Relaxed structures: Pm-3m TlBr(100) on I-4 Cu2ZnSnS4(100)

4 cells of TlBr(100) on 1 of Cu2ZnSnS4(100), with [011] along [010]; the film is strained by −3.5% and −3.7% in the plane and +2.8% along its normal. The learned potential PET-MAD placed the film on the substrate, for up to three pairs of terminations. DFT then relaxed up to 6 Å on each side of the interface, with the rest of the substrate held and the rest of the film rigid, and the same atoms of each slab alone.

The interface (20 Br, 18 Cu, 36 S, 9 Sn, 20 Tl and 9 Zn atoms), relaxed in r2SCAN+rVV10:
112
Lattice="5.3958 0 0 0 10.7689 0 0 0 60.48" pbc="T T F"
S 1.843 4.797 7.69
S 3.369 6.274 7.794
Sn 2.123 8.341 8.905
Zn 5.387 5.524 9.08
Cu 2.264 3.329 9.28
Cu 0.347 10.395 9.67
S 1.499 1.409 10.213
S 4.068 4.079 10.366
S 4.008 9.297 10.378
S 1.252 6.74 10.588
Cu 2.706 5.37 11.683
Zn 2.773 10.751 11.676
Sn 0.036 2.68 11.768
Cu 5.345 8.118 11.831
S 4.066 6.667 13.035
S 1.294 9.521 13.045
S 1.458 4.083 13.144
S 4.011 1.289 13.161
Cu 0 0 14.441
Cu 2.698 2.692 14.441
Zn 0 5.385 14.441
Sn 2.698 8.077 14.441
S 1.393 1.3 15.711
S 3.968 4.085 15.746
S 4.125 9.469 15.833
S 1.305 6.684 15.868
Zn 2.698 0 17.138
Sn 0 2.692 17.138
Cu 2.698 5.385 17.138
Cu 0 8.077 17.138
S 4.091 6.684 18.409
S 1.27 9.469 18.444
S 1.428 4.085 18.531
S 4.003 1.3 18.566
Cu 0 0 19.836
Cu 2.698 2.692 19.836
Zn 0 5.385 19.836
Sn 2.698 8.077 19.836
S 1.393 1.3 21.107
S 3.968 4.085 21.141
S 4.125 9.469 21.229
S 1.305 6.684 21.264
Zn 2.698 0 22.534
Sn 0 2.692 22.534
Cu 2.698 5.385 22.534
Cu 0 8.077 22.534
S 4.091 6.684 23.805
S 1.27 9.469 23.839
S 1.428 4.085 23.927
S 4.003 1.3 23.962
Cu 0 0 25.232
Cu 2.698 2.692 25.232
Zn 0 5.385 25.232
Sn 2.698 8.077 25.232
S 1.373 1.315 26.482
S 3.967 4.078 26.551
S 4.124 9.473 26.626
S 1.291 6.695 26.655
Sn 0.006 2.69 27.944
Cu 2.693 5.419 27.928
Zn 2.613 10.737 27.885
Cu 5.375 8.066 27.976
S 4.039 6.712 29.215
S 1.375 9.363 29.243
S 1.436 4.115 29.317
S 3.91 1.291 29.363
Cu 5.04 10.346 30.102
Cu 3.087 3.13 30.371
Zn 0.066 5.551 30.583
Sn 3.18 8.476 30.791
S 4.406 3.924 31.916
S 1.311 7.045 31.912
Tl 0.967 1.143 32.792
Tl 2.807 5.41 33.055
Br 4.016 1.481 34.721
Br 1.314 4.052 34.823
Br 1.36 9.575 34.778
Br 4.15 6.883 34.861
Tl 4.056 9.635 36.581
Tl 1.358 1.349 36.861
Tl 4.042 4.105 36.906
Tl 1.401 6.947 36.898
Br 4.064 1.463 38.861
Br 1.366 4.155 38.861
Br 4.064 6.847 38.861
Br 1.366 9.539 38.861
Tl 1.366 1.463 40.893
Tl 4.064 4.155 40.893
Tl 1.366 6.847 40.893
Tl 4.064 9.539 40.893
Br 4.064 1.463 42.925
Br 1.366 4.155 42.925
Br 4.064 6.847 42.925
Br 1.366 9.539 42.925
Tl 1.366 1.463 44.957
Tl 4.064 4.155 44.957
Tl 1.366 6.847 44.957
Tl 4.064 9.539 44.957
Br 4.064 1.463 46.989
Br 1.366 4.155 46.989
Br 4.064 6.847 46.989
Br 1.366 9.539 46.989
Tl 1.364 1.46 48.828
Tl 1.364 6.844 48.828
Tl 4.064 4.152 49.273
Tl 4.064 9.537 49.273
Br 4.056 1.463 51.137
Br 1.366 4.156 51.135
Br 4.056 6.847 51.137
Br 1.366 9.54 51.135
Tl 1.362 1.461 52.76
Tl 1.362 6.845 52.76

The strained slab of Pm-3m TlBr(100) alone (20 Br and 20 Tl atoms), relaxed in r2SCAN+rVV10:
40
Lattice="5.3958 0 0 0 10.7689 0 0 0 33.6" pbc="T T F"
Tl 4.066 4.157 7.008
Tl 4.065 9.542 7.008
Br 4.066 1.466 8.604
Br 1.368 4.157 8.601
Br 4.066 6.849 8.604
Br 1.367 9.541 8.6
Tl 1.369 1.464 10.464
Tl 1.369 6.849 10.464
Tl 4.067 4.156 10.88
Tl 4.067 9.54 10.88
Br 4.068 1.465 12.741
Br 1.37 4.157 12.741
Br 4.068 6.849 12.741
Br 1.37 9.542 12.741
Tl 1.37 1.465 14.773
Tl 4.068 4.157 14.773
Tl 1.37 6.849 14.773
Tl 4.068 9.542 14.773
Br 4.068 1.465 16.805
Br 1.37 4.157 16.805
Br 4.068 6.849 16.805
Br 1.37 9.542 16.805
Tl 1.37 1.465 18.837
Tl 4.068 4.157 18.837
Tl 1.37 6.849 18.837
Tl 4.068 9.542 18.837
Br 4.068 1.465 20.868
Br 1.37 4.157 20.868
Br 4.068 6.849 20.868
Br 1.37 9.542 20.868
Tl 1.368 1.462 22.707
Tl 1.368 6.847 22.707
Tl 4.068 4.155 23.153
Tl 4.068 9.539 23.153
Br 4.06 1.465 25.017
Br 1.37 4.158 25.014
Br 4.06 6.85 25.017
Br 1.37 9.543 25.014
Tl 1.366 1.463 26.64
Tl 1.366 6.848 26.64

The interface (20 Br, 18 Cu, 36 S, 9 Sn, 20 Tl and 9 Zn atoms), relaxed in r2SCAN+rVV10:
112
Lattice="5.3958 0 0 0 10.7689 0 0 0 60.48" pbc="T T F"
S 1.429 9.623 6.892
S 3.938 6.584 6.956
Sn 2.661 8.156 8.205
Cu 0.255 10.191 8.598
Zn 5.148 5.97 8.656
Cu 2.686 2.675 9.423
S 1.24 1.166 9.749
S 4.138 4.163 9.802
S 1.423 6.748 9.899
S 4.058 9.38 9.88
Cu 2.729 5.372 11.177
Cu 0.019 8.05 11.16
Zn 2.709 10.719 11.174
Sn 0.029 2.676 11.265
S 4.102 6.687 12.476
S 1.262 9.462 12.514
S 3.975 1.28 12.639
S 1.463 4.11 12.61
Cu 0 0 13.903
Cu 2.698 2.692 13.903
Zn 0 5.385 13.903
Sn 2.698 8.077 13.903
S 1.393 1.3 15.173
S 3.968 4.085 15.208
S 1.305 6.684 15.33
S 4.125 9.469 15.295
Zn 2.698 0 16.6
Sn 0 2.692 16.6
Cu 2.698 5.385 16.6
Cu 0 8.077 16.6
S 4.091 6.684 17.871
S 1.27 9.469 17.906
S 4.003 1.3 18.028
S 1.428 4.085 17.993
Cu 0 0 19.298
Cu 2.698 2.692 19.298
Zn 0 5.385 19.298
Sn 2.698 8.077 19.298
S 1.393 1.3 20.569
S 3.968 4.085 20.603
S 1.305 6.684 20.726
S 4.125 9.469 20.691
Zn 2.698 0 21.996
Sn 0 2.692 21.996
Cu 2.698 5.385 21.996
Cu 0 8.077 21.996
S 4.091 6.684 23.267
S 1.27 9.469 23.301
S 4.003 1.3 23.424
S 1.428 4.085 23.389
Cu 0 0 24.694
Cu 2.698 2.692 24.694
Zn 0 5.385 24.694
Sn 2.698 8.077 24.694
S 1.431 1.275 25.966
S 3.931 4.112 25.989
S 1.295 6.683 26.125
S 4.14 9.461 26.088
Sn 5.356 2.662 27.321
Cu 2.653 5.353 27.427
Cu 5.374 8.049 27.435
Zn 2.708 10.726 27.436
S 3.981 6.738 28.69
S 1.349 9.37 28.704
S 1.252 4.138 28.799
S 4.165 1.174 28.878
Cu 2.718 2.679 29.239
Zn 0.256 5.948 29.925
Cu 5.166 10.181 29.976
Sn 2.756 8.155 30.372
S 1.482 6.57 31.618
S 3.944 9.677 31.682
Tl 1.113 3.773 33.828
Tl 1.088 9.179 33.94
Br 3.797 3.785 35.387
Br 1.105 1.15 35.493
Br 1.105 6.422 35.472
Br 3.813 9.163 35.571
Tl 3.806 1.113 37.345
Tl 3.805 6.451 37.331
Tl 1.109 3.788 37.724
Tl 1.109 9.164 37.745
Br 1.109 1.092 39.602
Br 3.807 3.784 39.602
Br 1.109 6.476 39.602
Br 3.807 9.169 39.602
Tl 3.807 1.092 41.634
Tl 1.109 3.784 41.634
Tl 3.807 6.476 41.634
Tl 1.109 9.169 41.634
Br 1.109 1.092 43.666
Br 3.807 3.784 43.666
Br 1.109 6.476 43.666
Br 3.807 9.169 43.666
Tl 3.807 1.092 45.698
Tl 1.109 3.784 45.698
Tl 3.807 6.476 45.698
Tl 1.109 9.169 45.698
Br 1.109 1.092 47.73
Br 3.807 3.784 47.73
Br 1.109 6.476 47.73
Br 3.807 9.169 47.73
Tl 3.805 1.089 49.569
Tl 3.805 6.473 49.569
Tl 1.109 3.782 50.014
Tl 1.109 9.166 50.014
Br 1.101 1.092 51.878
Br 3.807 3.785 51.876
Br 1.101 6.477 51.878
Br 3.807 9.17 51.876
Tl 3.802 1.09 53.501
Tl 3.802 6.474 53.501
